Relaxed structures from a DFT study of the coincidence interface of RhAl(110) with O-terminated α-quartz SiO2(0001)

They can include metastable forms and reference structures, such as a clean host or a free molecule. Learned potentials proposed many of the starting structures, and made any amorphous part.

A slab (Al38O72Rh38Si30), relaxed in r2SCAN with the first 18 atoms held:
178
Lattice="0 8.4245 0 -14.8926 0 0 0 0 30.2454" pbc="T T F"
Si -10.457 2.583 23.079
Si -5.493 2.583 23.079
Si -0.529 2.583 23.079
Si -12.94 6.795 23.079
Si -7.975 6.795 23.079
Si -3.011 6.795 23.079
O -11.931 2.348 23.718
O -6.967 2.348 23.718
O -2.003 2.348 23.718
O -14.413 6.56 23.718
O -9.449 6.56 23.718
O -4.485 6.56 23.718
O -14.413 3.079 24.245
O -9.449 3.079 24.245
O -4.485 3.079 24.245
O -11.931 7.292 24.245
O -6.967 7.292 24.245
O -2.003 7.292 24.245
Al -10.133 2.571 7.041
Al -7.169 2.565 7.028
Al -4.157 2.563 7.009
Al -1.161 2.571 7.011
Al -4.175 6.785 7.05
Al -13.086 2.571 7.05
Rh -5.663 4.658 7.143
Rh -2.666 4.699 7.144
Al -13.086 6.79 7.097
Al -10.136 6.789 7.108
Al -7.151 6.783 7.069
Al -1.154 6.787 7.072
Rh -8.644 0.446 7.219
Rh -2.66 0.441 7.176
Rh -14.579 0.466 7.214
Rh -11.61 0.469 7.246
Rh -5.662 0.467 7.175
Rh -14.572 4.678 7.19
Rh -11.606 4.683 7.211
Rh -8.639 4.701 7.193
Rh -2.663 2.565 9.141
Al -4.164 4.679 9.124
Al -13.119 0.464 9.237
Al -10.122 0.466 9.249
Al -7.13 0.456 9.201
Al -4.166 0.457 9.188
Al -1.178 0.463 9.228
Rh -14.597 2.578 9.235
Rh -8.64 2.58 9.204
Rh -5.649 2.568 9.205
Al -13.094 4.685 9.202
Al -10.117 4.684 9.204
Al -7.13 4.675 9.181
Al -1.195 4.681 9.168
Rh -5.655 6.772 9.197
Rh -2.676 6.792 9.226
Rh -11.607 2.586 9.26
Rh -14.583 6.776 9.265
Rh -11.609 6.778 9.301
Rh -8.621 6.775 9.304
Al -7.138 2.557 11.241
Al -4.121 2.551 11.203
Rh -5.619 4.733 11.224
Rh -2.686 4.681 11.213
Rh -14.611 0.435 11.326
Rh -5.673 0.396 11.282
Rh -11.623 0.467 11.315
Rh -8.627 0.477 11.318
Rh -2.651 0.48 11.294
Al -1.192 2.549 11.307
Al -13.124 2.56 11.287
Al -10.141 2.583 11.348
Rh -14.593 4.69 11.275
Rh -11.598 4.689 11.344
Rh -8.621 4.654 11.332
Al -4.114 6.794 11.333
Al -1.257 6.794 11.339
Al -13.086 6.849 11.449
Al -10.062 6.79 11.399
Al -7.164 6.803 11.42
Rh -5.548 2.633 13.117
Al -1.239 4.561 13.205
Al -10.206 0.677 13.27
Rh -14.541 2.531 13.294
Rh -8.521 2.55 13.342
Rh -2.776 2.618 13.275
Al -7.006 4.671 13.256
Al -13.158 4.852 13.332
Rh -14.743 6.739 13.291
Rh -5.546 6.739 13.284
Rh -11.825 2.552 13.374
Al -10.049 4.536 13.371
Rh -11.415 6.768 13.388
Al -1.459 0.545 13.635
Al -6.665 0.508 13.674
O -2.895 0.92 14.647
O -13.252 1.423 14.589
O -1.118 5.411 14.74
O -0.316 8.175 14.741
O -5.343 8.313 14.728
O -7.968 1.016 14.794
Al -4.565 3.99 14.837
O -10.532 5.406 14.843
O -10.212 8.203 14.762
O -12.699 4.082 14.853
O -7.773 4.454 14.861
O -5.46 5.532 15.147
O -2.933 3.732 15.291
Si -4.031 0.279 15.63
Si -13.988 0.436 15.634
Si -9.028 0.218 15.794
Si -11.529 4.596 15.878
Si -1.683 4.541 15.991
Si -6.671 4.767 16.001
O -12.989 7.734 16.23
O -5.639 3.48 16.333
O -3.259 7.479 16.311
O -10.619 3.403 16.43
O -0.521 3.54 16.436
O -8.123 7.459 16.39
O -4.627 1.221 16.799
O -14.723 1.116 16.896
O -9.654 1.082 16.98
O -12.206 5.431 17.047
O -2.307 5.306 17.238
O -7.267 5.271 17.364
Si -5.286 2.434 17.628
Si -0.324 2.461 17.645
Si -12.847 6.822 17.591
Si -10.274 2.415 17.678
Si -2.964 6.706 17.717
Si -7.929 6.692 17.822
O -14.306 6.604 18.224
O -6.697 2.209 18.326
O -1.746 2.253 18.356
O -9.376 6.475 18.438
O -4.396 6.486 18.402
O -11.641 2.144 18.455
O -14.1 3.009 18.639
O -9.142 3.066 18.601
O -4.203 3.092 18.584
O -11.808 7.427 18.656
O -1.882 7.423 18.66
O -6.849 7.408 18.756
Si -7.772 2.807 19.433
Si -2.822 2.837 19.434
Si -0.447 7.119 19.394
Si -12.737 2.786 19.485
Si -10.445 7.123 19.496
Si -5.427 7.105 19.509
O -14.8 0.079 19.999
O -9.86 0.094 20.019
O -4.871 0.095 20.009
O -12.273 4.228 20.008
O -7.29 4.22 20.01
O -2.375 4.256 20.013
O -0.562 5.992 20.526
O -7.951 1.732 20.594
O -3.022 1.773 20.603
O -12.941 1.76 20.686
O -5.57 6.035 20.679
O -10.601 6.066 20.677
Si -1.47 4.846 21.246
Si -13.917 0.61 21.277
Si -8.929 0.62 21.264
Si -3.965 0.634 21.27
Si -11.454 4.831 21.293
Si -6.465 4.829 21.294
O -10.49 3.674 21.84
O -5.513 3.666 21.839
O -0.554 3.663 21.824
O -12.997 7.839 21.812
O -8.022 7.844 21.809
O -3.057 7.865 21.821
O -9.881 1.231 22.383
O -4.938 1.222 22.384
O 0.001 1.204 22.39
O -12.444 5.392 22.411
O -7.466 5.403 22.392
O -2.434 5.449 22.366

A slab (Al39O72Rh39Si30), relaxed in r2SCAN with the first 18 atoms held:
180
Lattice="0 8.4245 0 -14.8926 0 0 0 0 30.2454" pbc="T T F"
Si -10.457 2.583 23.079
Si -5.493 2.583 23.079
Si -0.529 2.583 23.079
Si -12.94 6.795 23.079
Si -7.975 6.795 23.079
Si -3.011 6.795 23.079
O -11.931 2.348 23.718
O -6.967 2.348 23.718
O -2.003 2.348 23.718
O -14.413 6.56 23.718
O -9.449 6.56 23.718
O -4.485 6.56 23.718
O -14.413 3.079 24.245
O -9.449 3.079 24.245
O -4.485 3.079 24.245
O -11.931 7.292 24.245
O -6.967 7.292 24.245
O -2.003 7.292 24.245
Al -13.545 2.743 6.984
Al -10.568 2.748 6.981
Al -1.637 2.749 6.983
Al -7.562 2.755 6.989
Al -4.586 2.756 6.981
Al -13.562 6.955 7.001
Al -10.565 6.956 6.993
Al -7.552 6.965 7.004
Al -4.596 6.965 7.019
Al -1.626 6.957 7.024
Rh -12.059 0.633 7.127
Rh -9.06 0.643 7.12
Rh -3.112 0.626 7.148
Rh -0.147 0.644 7.134
Rh -6.072 0.657 7.146
Rh -12.067 4.851 7.146
Rh -9.065 4.857 7.125
Rh -0.144 4.844 7.161
Rh -6.071 4.864 7.16
Rh -3.109 4.874 7.172
Al -13.557 0.627 9.141
Al -10.557 0.639 9.107
Al -7.567 0.647 9.126
Al -1.632 0.635 9.142
Al -10.575 4.849 9.129
Al -7.558 4.865 9.138
Al -4.581 0.648 9.172
Rh -12.056 2.73 9.171
Rh -3.109 2.747 9.163
Rh -0.142 2.733 9.184
Rh -9.071 2.756 9.152
Rh -6.07 2.753 9.196
Al -13.561 4.848 9.171
Al -4.587 4.866 9.178
Al -1.62 4.859 9.197
Rh -12.066 6.956 9.18
Rh -9.063 6.96 9.159
Rh -6.072 6.985 9.204
Rh -3.111 6.973 9.245
Rh -0.145 6.954 9.184
Rh -12.043 0.629 11.235
Rh -9.061 0.645 11.197
Rh -0.18 0.556 11.232
Al -13.565 2.734 11.231
Al -7.576 2.754 11.207
Al -1.606 2.788 11.218
Rh -12.05 4.824 11.249
Rh -9.066 4.862 11.189
Al -10.58 6.948 11.212
Rh -6.067 0.628 11.283
Rh -3.084 0.653 11.32
Al -10.57 2.742 11.256
Al -4.599 2.776 11.27
Rh -6.088 4.903 11.266
Rh -3.157 4.863 11.289
Rh -0.109 4.891 11.291
Al -13.546 6.912 11.305
Al -1.679 6.914 11.35
Al -7.561 6.979 11.272
Al -4.547 6.966 11.364
Al -13.573 0.537 13.193
Rh -0.175 2.629 13.15
Rh -9.038 2.77 13.185
Rh -6.15 2.791 13.204
Rh -3.017 2.822 13.193
Rh -9.131 6.97 13.174
Al -10.585 0.748 13.327
Al -4.538 0.865 13.324
Rh -12.151 2.714 13.259
Al -10.48 4.752 13.3
Al -7.665 5.03 13.287
Rh -12.003 6.909 13.256
Rh -0.222 6.941 13.292
Rh -6.004 6.97 13.337
Al -7.541 0.614 13.351
Al -1.604 0.661 13.724
Al -4.087 5.025 13.668
Al -13.932 4.778 13.761
O -3.085 1.06 14.724
O -7.143 4.101 14.69
O -2.746 4.386 14.656
O -5.276 0.055 14.764
O -13.232 1.07 14.835
O -0.337 5.413 14.842
O -10.984 5.566 14.805
O -10.157 8.323 14.823
O -8.06 1.352 14.886
O -12.86 3.927 14.907
O -5.181 5.665 14.925
O -0.593 8.254 14.971
Si -1.504 4.631 15.694
Si -14.174 0.267 15.897
Si -4.085 0.331 15.869
Si -9.01 0.442 15.864
Si -11.692 4.552 15.879
Si -6.177 4.723 15.852
O -0.778 3.276 16.208
O -10.583 3.485 16.342
O -13.266 7.469 16.395
O -3.196 7.545 16.374
O -8.055 7.695 16.398
O -5.272 3.569 16.481
O -2.121 5.341 16.996
O -7.099 5.411 16.955
O -14.753 1.069 17.142
O -9.737 1.167 17.08
O -4.677 1.168 17.076
O -12.368 5.204 17.158
Si -0.466 2.489 17.629
Si -10.347 2.544 17.668
Si -5.302 2.522 17.732
Si -12.873 6.628 17.739
Si -2.844 6.623 17.681
Si -7.771 6.715 17.663
O -11.78 2.311 18.339
O -6.804 2.325 18.255
O -1.876 2.301 18.36
O -4.252 6.348 18.401
O -9.178 6.426 18.372
O -14.253 3.172 18.57
O -14.221 6.43 18.559
O -11.666 7.296 18.554
O -6.676 7.34 18.65
O -9.258 3.182 18.654
O -1.797 7.319 18.666
O -4.329 3.063 18.868
Si -12.874 2.886 19.411
Si -7.846 2.874 19.408
Si -10.297 7.032 19.41
Si -2.866 2.853 19.534
Si -5.298 7.041 19.466
Si -0.442 7.083 19.542
O -9.815 0.023 19.989
O -4.754 0.039 19.977
O -12.367 4.28 20.016
O -7.304 4.266 19.992
O -2.359 4.286 20.039
O -14.855 0.093 20.053
O -7.996 1.763 20.548
O -13.03 1.801 20.574
O -10.507 5.969 20.581
O -2.944 1.774 20.707
O -5.514 6.015 20.666
O -0.628 6.064 20.751
Si -8.932 0.62 21.237
Si -13.915 0.636 21.275
Si -3.935 0.622 21.278
Si -11.445 4.829 21.254
Si -6.454 4.838 21.273
Si -1.511 4.841 21.326
O -10.52 3.652 21.822
O -5.53 3.661 21.838
O -0.561 3.657 21.834
O -3.028 7.847 21.826
O -12.984 7.874 21.821
O -8.012 7.873 21.827
O -14.859 1.213 22.422
O -9.897 1.233 22.352
O -4.945 1.217 22.362
O -12.395 5.432 22.385
O -7.447 5.422 22.378
O -2.507 5.382 22.447

A slab (Al46O72Rh46Si30), relaxed in r2SCAN with the first 18 atoms held:
194
Lattice="0 8.4245 0 -14.8926 0 0 0 0 30.2454" pbc="T T F"
Si -11.881 1.629 23.079
Si -6.917 1.629 23.079
Si -1.953 1.629 23.079
Si -14.364 5.841 23.079
Si -9.399 5.841 23.079
Si -4.435 5.841 23.079
O -10.408 1.864 23.718
O -5.444 1.864 23.718
O -0.479 1.864 23.718
O -12.89 6.077 23.718
O -7.926 6.077 23.718
O -2.961 6.077 23.718
O -12.89 1.133 24.245
O -7.926 1.133 24.245
O -2.961 1.133 24.245
O -10.408 5.345 24.245
O -5.444 5.345 24.245
O -0.479 5.345 24.245
Al -14.248 1.274 5.169
Al -11.249 1.273 5.169
Al -8.254 1.282 5.181
Al -5.291 1.282 5.187
Al -2.331 1.279 5.188
Al -14.256 5.489 5.163
Al -11.248 5.488 5.152
Al -8.256 5.49 5.165
Al -5.286 5.491 5.176
Al -2.326 5.489 5.17
Rh -12.75 3.376 5.279
Rh -9.747 3.382 5.288
Rh -6.768 3.388 5.312
Rh -3.811 3.382 5.317
Rh -0.849 3.384 5.313
Rh -12.75 7.591 5.278
Rh -9.758 7.595 5.283
Rh -6.775 7.601 5.294
Rh -3.802 7.597 5.306
Rh -0.838 7.597 5.294
Rh -12.75 1.261 7.338
Rh -9.755 1.279 7.347
Al -14.248 3.38 7.272
Al -11.246 3.378 7.259
Al -8.24 3.384 7.31
Al -5.285 3.386 7.345
Al -2.353 3.383 7.333
Rh -12.752 5.495 7.318
Rh -9.754 5.49 7.328
Al -14.248 7.595 7.297
Al -11.259 7.597 7.276
Al -8.269 7.606 7.283
Al -5.286 7.605 7.292
Al -2.313 7.6 7.309
Rh -6.773 1.284 7.368
Rh -3.814 1.284 7.382
Rh -0.839 1.267 7.365
Rh -6.772 5.5 7.354
Rh -3.803 5.491 7.361
Rh -0.848 5.502 7.361
Rh -12.746 3.379 9.319
Al -11.26 1.258 9.437
Rh -9.761 3.375 9.361
Rh -6.783 3.393 9.426
Rh -0.834 3.388 9.366
Al -14.252 5.5 9.416
Al -11.265 5.497 9.387
Al -8.264 5.491 9.428
Rh -12.757 7.583 9.392
Rh -9.757 7.609 9.37
Rh -6.759 7.619 9.369
Rh -3.813 7.606 9.381
Rh -0.85 7.596 9.448
Al -14.243 1.262 9.452
Al -8.249 1.297 9.49
Al -5.308 1.341 9.543
Al -2.32 1.289 9.473
Rh -3.79 3.395 9.47
Al -5.251 5.451 9.462
Al -2.348 5.491 9.502
Al -11.215 3.328 11.366
Al -14.253 3.409 11.374
Rh -12.726 5.514 11.448
Rh -9.811 5.507 11.405
Rh -6.768 5.464 11.444
Al -8.24 7.588 11.414
Rh -12.796 1.217 11.495
Rh -9.749 1.258 11.538
Rh -3.802 1.288 11.536
Rh -0.799 1.267 11.521
Al -8.236 3.381 11.536
Rh -0.86 5.502 11.513
Al -11.289 7.617 11.531
Al -5.269 7.606 11.469
Rh -3.788 5.508 11.593
Al -14.239 7.536 11.632
Al -2.353 7.64 11.605
Rh -6.791 1.341 11.662
Al -2.354 3.339 11.666
Rh -12.713 3.314 13.175
Rh -6.779 7.655 13.346
Rh -9.866 3.603 13.382
Rh -9.623 7.37 13.418
Rh -0.521 3.535 13.476
Al -8.173 5.44 13.468
Rh -3.977 7.532 13.532
Al -5.028 1.857 13.618
Al -2.175 5.669 13.649
Al -14.246 1.229 13.74
Al -11.592 5.556 13.785
Al -8.473 1.195 13.886
O -14.754 8.278 14.61
O -4.736 3.385 14.656
O -2.272 4.243 14.716
Al -5.501 5.229 14.742
O -11.435 7.052 14.695
O -4.642 0.686 14.941
O -8.703 2.619 14.921
O -12.604 4.6 14.882
O -7.209 4.682 14.882
O -2.058 6.919 14.866
O -9.482 0.231 15.041
O -14.222 2.496 15.056
O -6.049 6.868 15.233
Si -3.451 3.761 15.688
Si -0.97 7.823 15.688
Si -13.451 3.666 15.927
Si -8.143 3.76 15.907
Si -10.73 7.97 15.856
Si -5.494 8.195 16.004
O -1.822 0.618 16.327
O -4.337 5.091 16.256
O -11.795 0.606 16.397
O -6.732 0.643 16.531
O -9.325 4.678 16.479
O -14.559 4.578 16.62
O -2.912 2.863 16.87
O -0.225 7.069 16.907
O -12.42 3.04 16.971
O -10.096 7.119 17.044
O -7.22 3.153 17.054
O -4.593 7.56 17.177
Si -2.073 1.614 17.575
Si -11.974 1.642 17.654
Si -14.49 5.809 17.695
Si -9.5 5.773 17.697
Si -4.363 6.047 17.702
Si -6.893 1.72 17.759
O -0.655 1.996 18.235
O -12.967 6.051 18.173
O -10.545 1.858 18.339
O -2.903 5.921 18.282
O -8.036 6.063 18.286
O -5.462 1.902 18.425
O -13.114 1.112 18.64
O -5.546 5.462 18.592
O -3.031 1.047 18.725
O -8.06 1.197 18.699
O -10.54 5.215 18.764
O -0.478 5.374 18.955
Si -14.534 1.392 19.389
Si -11.996 5.555 19.411
Si -6.964 5.587 19.421
Si -4.417 1.308 19.529
Si -9.481 1.377 19.476
Si -1.959 5.525 19.567
O -12.552 4.182 20.015
O -7.417 4.166 20.015
O -0.177 8.407 19.951
O -2.491 4.119 20.102
O -4.964 8.328 20.064
O -9.943 8.387 20.06
O -11.872 6.711 20.51
O -14.38 2.454 20.572
O -9.347 2.508 20.591
O -6.868 6.685 20.57
O -4.314 2.392 20.691
O -2.007 6.688 20.656
Si -10.92 7.809 21.247
Si -13.433 3.585 21.258
Si -8.373 3.625 21.251
Si -3.433 3.591 21.331
Si -5.935 7.811 21.28
Si -1.003 7.828 21.25
O -11.836 0.568 21.813
O -6.865 0.578 21.803
O -1.918 0.595 21.809
O -14.355 4.752 21.846
O -9.297 4.81 21.796
O -4.39 4.784 21.809
O -0.012 7.204 22.338
O -12.455 2.979 22.365
O -7.443 3.005 22.385
O -9.998 7.186 22.388
O -5.011 7.21 22.424
O -2.492 3.041 22.486

A slab (Al47O72Rh47Si30), relaxed in r2SCAN with the first 18 atoms held:
196
Lattice="0 8.4245 0 -14.8926 0 0 0 0 30.2454" pbc="T T F"
Si -10.457 2.583 23.079
Si -5.493 2.583 23.079
Si -0.529 2.583 23.079
Si -12.94 6.795 23.079
Si -7.975 6.795 23.079
Si -3.011 6.795 23.079
O -11.931 2.348 23.718
O -6.967 2.348 23.718
O -2.003 2.348 23.718
O -14.413 6.56 23.718
O -9.449 6.56 23.718
O -4.485 6.56 23.718
O -14.413 3.079 24.245
O -9.449 3.079 24.245
O -4.485 3.079 24.245
O -11.931 7.292 24.245
O -6.967 7.292 24.245
O -2.003 7.292 24.245
Al -13.04 0.581 5.172
Al -10.06 0.582 5.164
Al -7.068 0.587 5.162
Al -4.091 0.585 5.166
Al -1.124 0.584 5.18
Al -13.043 4.798 5.168
Al -10.057 4.802 5.166
Al -7.073 4.8 5.164
Al -4.096 4.801 5.17
Al -1.117 4.798 5.183
Rh -14.523 2.69 5.316
Rh -11.548 2.687 5.308
Rh -8.57 2.696 5.285
Rh -5.583 2.691 5.3
Rh -2.609 2.695 5.311
Rh -14.525 6.903 5.319
Rh -11.548 6.901 5.298
Rh -8.563 6.907 5.293
Rh -5.583 6.905 5.299
Rh -2.609 6.904 5.316
Rh -8.56 0.591 7.339
Al -13.029 2.689 7.305
Al -10.051 2.694 7.291
Al -7.081 2.696 7.285
Al -4.105 2.694 7.302
Al -1.124 2.69 7.305
Rh -8.565 4.799 7.346
Al -13.027 6.9 7.307
Al -10.051 6.903 7.296
Al -7.073 6.907 7.294
Al -4.11 6.906 7.309
Al -1.12 6.902 7.311
Rh -14.524 0.586 7.376
Rh -11.543 0.57 7.357
Rh -5.584 0.59 7.361
Rh -2.615 0.587 7.369
Rh -14.519 4.789 7.377
Rh -11.548 4.806 7.363
Rh -5.59 4.8 7.359
Rh -2.616 4.796 7.376
Al -13.019 0.576 9.446
Al -10.028 0.588 9.414
Al -7.064 0.588 9.434
Rh -14.521 2.685 9.424
Rh -11.537 2.668 9.397
Rh -8.564 2.7 9.396
Rh -5.606 2.703 9.408
Rh -2.62 2.677 9.409
Al -10.071 4.797 9.422
Al -7.067 4.814 9.446
Al -1.121 4.797 9.444
Rh -14.515 6.893 9.411
Rh -11.537 6.912 9.442
Rh -8.552 6.911 9.387
Rh -5.596 6.914 9.424
Rh -2.621 6.915 9.408
Al -4.112 0.585 9.475
Al -1.136 0.58 9.462
Al -13.013 4.794 9.471
Al -4.128 4.811 9.469
Rh -2.623 4.785 11.435
Rh -14.479 0.536 11.484
Rh -11.475 0.559 11.526
Rh -8.568 0.579 11.481
Rh -5.652 0.588 11.517
Al -13.068 2.687 11.515
Al -4.159 2.663 11.484
Al -1.134 2.709 11.503
Rh -14.492 4.812 11.53
Rh -11.51 4.797 11.481
Rh -8.602 4.833 11.464
Rh -5.61 4.86 11.535
Al -1.133 6.884 11.486
Rh -2.59 0.574 11.559
Al -9.978 2.742 11.586
Al -7.124 2.738 11.569
Al -12.98 6.853 11.604
Al -10.022 6.886 11.569
Al -4.093 6.944 11.568
Al -7.155 6.889 11.683
Rh -11.597 2.706 13.413
Rh -2.702 2.8 13.361
Rh -5.598 2.86 13.447
Al -12.893 0.471 13.484
Rh -14.663 2.513 13.474
Rh -2.527 6.699 13.458
Rh -14.633 6.98 13.478
Rh -5.545 7.006 13.472
Al -9.876 0.795 13.553
Al -6.84 0.751 13.837
Al -13.711 4.733 13.91
Al -8.718 4.734 13.868
Al -4.213 4.874 13.896
Al -1.744 0.613 13.996
O -12.167 4.36 14.619
O -2.541 4.655 14.606
O -8.363 1.076 14.731
O -7.327 4.008 14.656
O -5.482 0.202 14.914
O -10.423 8.254 14.924
O -13.316 1.322 14.976
O -3.019 1.319 15.032
O -9.821 5.365 15.039
O -0.032 5.412 15.047
O -0.512 8.259 15.034
O -5.284 5.58 15.151
Si -4.138 0.445 15.843
Si -11.068 4.692 15.805
Si -1.34 4.714 15.753
Si -9.193 0.201 15.925
Si -6.372 4.575 15.854
Si -14.162 0.358 15.993
O -3.272 7.541 16.232
O -0.749 3.291 16.251
O -10.523 3.279 16.36
O -5.491 3.335 16.394
O -8.114 7.527 16.359
O -13.133 7.631 16.397
O -11.922 5.442 16.943
O -7.249 5.21 17.032
O -2.056 5.407 17.001
O -9.709 1.005 17.2
O -14.802 1.076 17.248
O -4.676 1.073 17.215
Si -2.809 6.721 17.595
Si -10.346 2.405 17.725
Si -0.484 2.519 17.696
Si -7.803 6.598 17.672
Si -12.713 6.676 17.656
Si -5.362 2.437 17.759
O -11.804 2.235 18.364
O -6.835 2.235 18.35
O -1.902 2.355 18.395
O -14.111 6.372 18.395
O -9.198 6.415 18.433
O -4.157 6.432 18.406
O -1.681 7.407 18.511
O -14.244 3.206 18.602
O -6.652 7.251 18.57
O -11.655 7.36 18.643
O -9.292 3.089 18.72
O -4.373 3.14 18.797
Si -12.862 2.884 19.43
Si -5.287 7.027 19.433
Si -0.343 7.046 19.394
Si -7.867 2.848 19.469
Si -2.945 2.888 19.53
Si -10.284 7.061 19.474
O -14.738 0.022 19.99
O -4.846 0.036 20.007
O -9.781 0.055 20.023
O -12.302 4.285 19.979
O -7.334 4.266 19.997
O -2.435 4.298 20.072
O -13.044 1.837 20.621
O -5.496 5.973 20.613
O -0.6 6.002 20.575
O -7.984 1.8 20.667
O -3.042 1.781 20.673
O -10.496 6.006 20.652
Si -13.913 0.626 21.266
Si -8.92 0.631 21.289
Si -3.986 0.61 21.28
Si -11.436 4.834 21.261
Si -6.45 4.832 21.259
Si -1.491 4.849 21.283
O -10.517 3.649 21.823
O -5.532 3.648 21.826
O -0.559 3.663 21.826
O -12.967 7.894 21.846
O -7.994 7.874 21.84
O -3.055 7.851 21.822
O -9.912 1.211 22.396
O -4.966 1.2 22.393
O -0.014 1.205 22.376
O -12.42 5.424 22.371
O -7.425 5.432 22.372
O -2.433 5.426 22.431

A slab (Al50O72Rh50Si30), relaxed in r2SCAN with the first 18 atoms held:
202
Lattice="0 8.4245 0 -14.8926 0 0 0 0 30.2454" pbc="T T F"
Si -10.457 2.583 23.079
Si -5.493 2.583 23.079
Si -0.529 2.583 23.079
Si -12.94 6.795 23.079
Si -7.975 6.795 23.079
Si -3.011 6.795 23.079
O -11.931 2.348 23.718
O -6.967 2.348 23.718
O -2.003 2.348 23.718
O -14.413 6.56 23.718
O -9.449 6.56 23.718
O -4.485 6.56 23.718
O -14.413 3.079 24.245
O -9.449 3.079 24.245
O -4.485 3.079 24.245
O -11.931 7.292 24.245
O -6.967 7.292 24.245
O -2.003 7.292 24.245
Al -12.913 0.882 4.678
Al -9.945 0.881 4.685
Al -6.979 0.877 4.685
Al -4.011 0.88 4.678
Al -1.024 0.878 4.677
Al -12.919 5.092 4.682
Al -9.936 5.094 4.696
Al -6.985 5.094 4.691
Al -4.011 5.092 4.681
Al -1.018 5.093 4.67
Rh -14.415 2.983 4.804
Rh -11.431 2.991 4.827
Rh -8.461 2.984 4.838
Rh -5.5 2.99 4.821
Rh -2.513 2.986 4.808
Rh -14.414 7.199 4.811
Rh -11.432 7.199 4.828
Rh -8.462 7.202 4.841
Rh -5.495 7.196 4.831
Rh -2.513 7.199 4.813
Al -12.925 2.988 6.808
Al -9.943 2.989 6.823
Al -6.977 2.984 6.828
Al -4.012 2.983 6.793
Al -1.016 2.984 6.789
Al -12.923 7.198 6.808
Al -9.947 7.197 6.832
Al -6.977 7.195 6.833
Al -4.003 7.196 6.813
Al -1.017 7.198 6.798
Rh -14.416 0.883 6.865
Rh -11.433 0.883 6.882
Rh -8.463 0.876 6.906
Rh -5.49 0.879 6.883
Rh -2.515 0.877 6.87
Rh -14.417 5.087 6.856
Rh -11.428 5.094 6.895
Rh -8.458 5.097 6.91
Rh -5.495 5.087 6.902
Rh -2.516 5.094 6.863
Al -12.936 0.873 8.95
Al -1.013 0.868 8.94
Rh -14.422 3.003 8.913
Rh -11.421 2.979 8.933
Rh -8.459 2.995 8.948
Rh -5.49 2.956 8.946
Rh -2.532 2.971 8.88
Al -1.028 5.098 8.933
Rh -14.414 7.181 8.895
Rh -11.432 7.211 8.941
Rh -5.492 7.207 8.935
Rh -2.51 7.205 8.924
Al -9.941 0.881 8.991
Al -6.973 0.872 8.982
Al -4.002 0.866 8.995
Al -12.912 5.102 8.956
Al -9.932 5.091 9.009
Al -6.973 5.083 9.025
Al -4.011 5.087 8.964
Rh -8.461 7.19 8.975
Al -1.116 2.995 10.905
Rh -14.417 0.848 10.964
Rh -11.446 0.867 11.04
Rh -8.455 0.917 11.041
Al -12.884 2.99 10.966
Al -4.008 2.972 11.024
Rh -14.414 5.118 10.999
Rh -11.45 5.111 11.036
Rh -5.456 5.092 11.019
Rh -2.5 5.079 10.976
Al -3.995 7.183 11.033
Al -1.016 7.198 11.017
Rh -5.506 0.816 11.094
Rh -2.484 0.874 11.079
Al -9.912 3.01 11.107
Al -6.957 2.998 11.061
Rh -8.479 5.064 11.132
Al -6.979 7.145 11.085
Al -12.909 7.206 11.068
Al -9.947 7.188 11.087
Rh -14.546 2.873 12.771
Rh -5.446 2.95 12.988
Rh -11.471 2.964 12.979
Rh -2.512 3.041 12.969
Rh -5.464 7.041 13.003
Rh -2.533 6.991 12.969
Rh -14.443 7.205 13
Rh -8.446 7.313 13.02
Al -9.985 1.009 13.135
Rh -8.298 2.887 13.113
Al -12.947 5.109 13.147
Rh -11.434 7.183 13.07
Al -4.001 0.861 13.169
Al -0.92 5.073 13.218
Al -12.92 0.966 13.33
Al -1.23 0.847 13.627
Al -6.705 0.804 13.693
Al -9.312 5.109 13.722
Al -3.911 4.994 13.873
O -9.785 0.032 14.605
O -5.174 0.21 14.648
O -7.908 4.415 14.638
O -5.471 5.432 14.644
O -2.85 0.931 14.698
O -0.298 8.291 14.849
O -12.709 4.312 14.896
O -10.529 5.637 14.898
O -7.747 1.504 14.967
O -0.499 5.027 15.014
Al -14.214 3.317 15.074
O -2.945 4.05 15.1
O -13.377 1.64 15.257
Si -6.597 4.673 15.591
Si -3.965 0.347 15.797
Si -8.79 0.545 15.798
Si -11.429 4.745 15.891
Si -14.126 0.356 15.98
Si -1.669 4.445 15.996
O -5.761 3.395 16.157
O -0.617 3.175 16.442
O -10.574 3.48 16.359
O -3.278 7.443 16.377
O -13.031 7.686 16.379
O -7.902 7.772 16.384
O -7.152 5.418 16.901
O -9.682 1.174 16.966
O -4.571 1.251 16.956
O -12.162 5.388 17.152
O -0.03 0.846 17.286
O -2.138 5.272 17.261
Si -5.381 2.562 17.522
Si -10.294 2.508 17.646
Si -7.788 6.723 17.625
Si -12.786 6.77 17.722
Si -2.894 6.635 17.764
Si -0.465 2.27 17.892
O -6.757 2.239 18.281
O -9.251 6.496 18.259
O -11.712 2.25 18.357
O -1.937 2.285 18.444
O -14.221 6.527 18.39
O -4.339 3.254 18.542
O -4.287 6.37 18.479
O -9.203 3.13 18.635
O -14.193 2.992 18.69
O -6.748 7.266 18.708
O -11.696 7.422 18.684
O -1.815 7.395 18.666
Si -7.794 2.845 19.409
Si -10.274 7.076 19.414
Si -12.757 2.815 19.48
Si -3.037 2.938 19.48
Si -5.367 7.026 19.522
Si -0.418 7.103 19.471
O -9.735 0.045 19.983
O -4.862 0.037 20.013
O -14.811 0.095 20.037
O -12.305 4.253 20.005
O -7.277 4.26 19.964
O -2.457 4.32 20.031
O -7.949 1.783 20.592
O -3.204 1.866 20.64
O -10.457 5.971 20.553
O -0.589 5.997 20.606
O -12.915 1.752 20.651
O -5.524 6.007 20.732
Si -13.889 0.623 21.294
Si -8.89 0.636 21.259
Si -4.021 0.62 21.292
Si -11.4 4.843 21.252
Si -6.474 4.819 21.287
Si -1.514 4.837 21.274
O -5.537 3.635 21.819
O -0.594 3.634 21.796
O -10.491 3.658 21.822
O -12.98 7.848 21.814
O -7.981 7.875 21.834
O -3.049 7.886 21.827
O -14.861 1.216 22.401
O -9.888 1.234 22.35
O -4.996 1.178 22.42
O -12.373 5.444 22.361
O -7.481 5.401 22.377
O -2.463 5.426 22.404
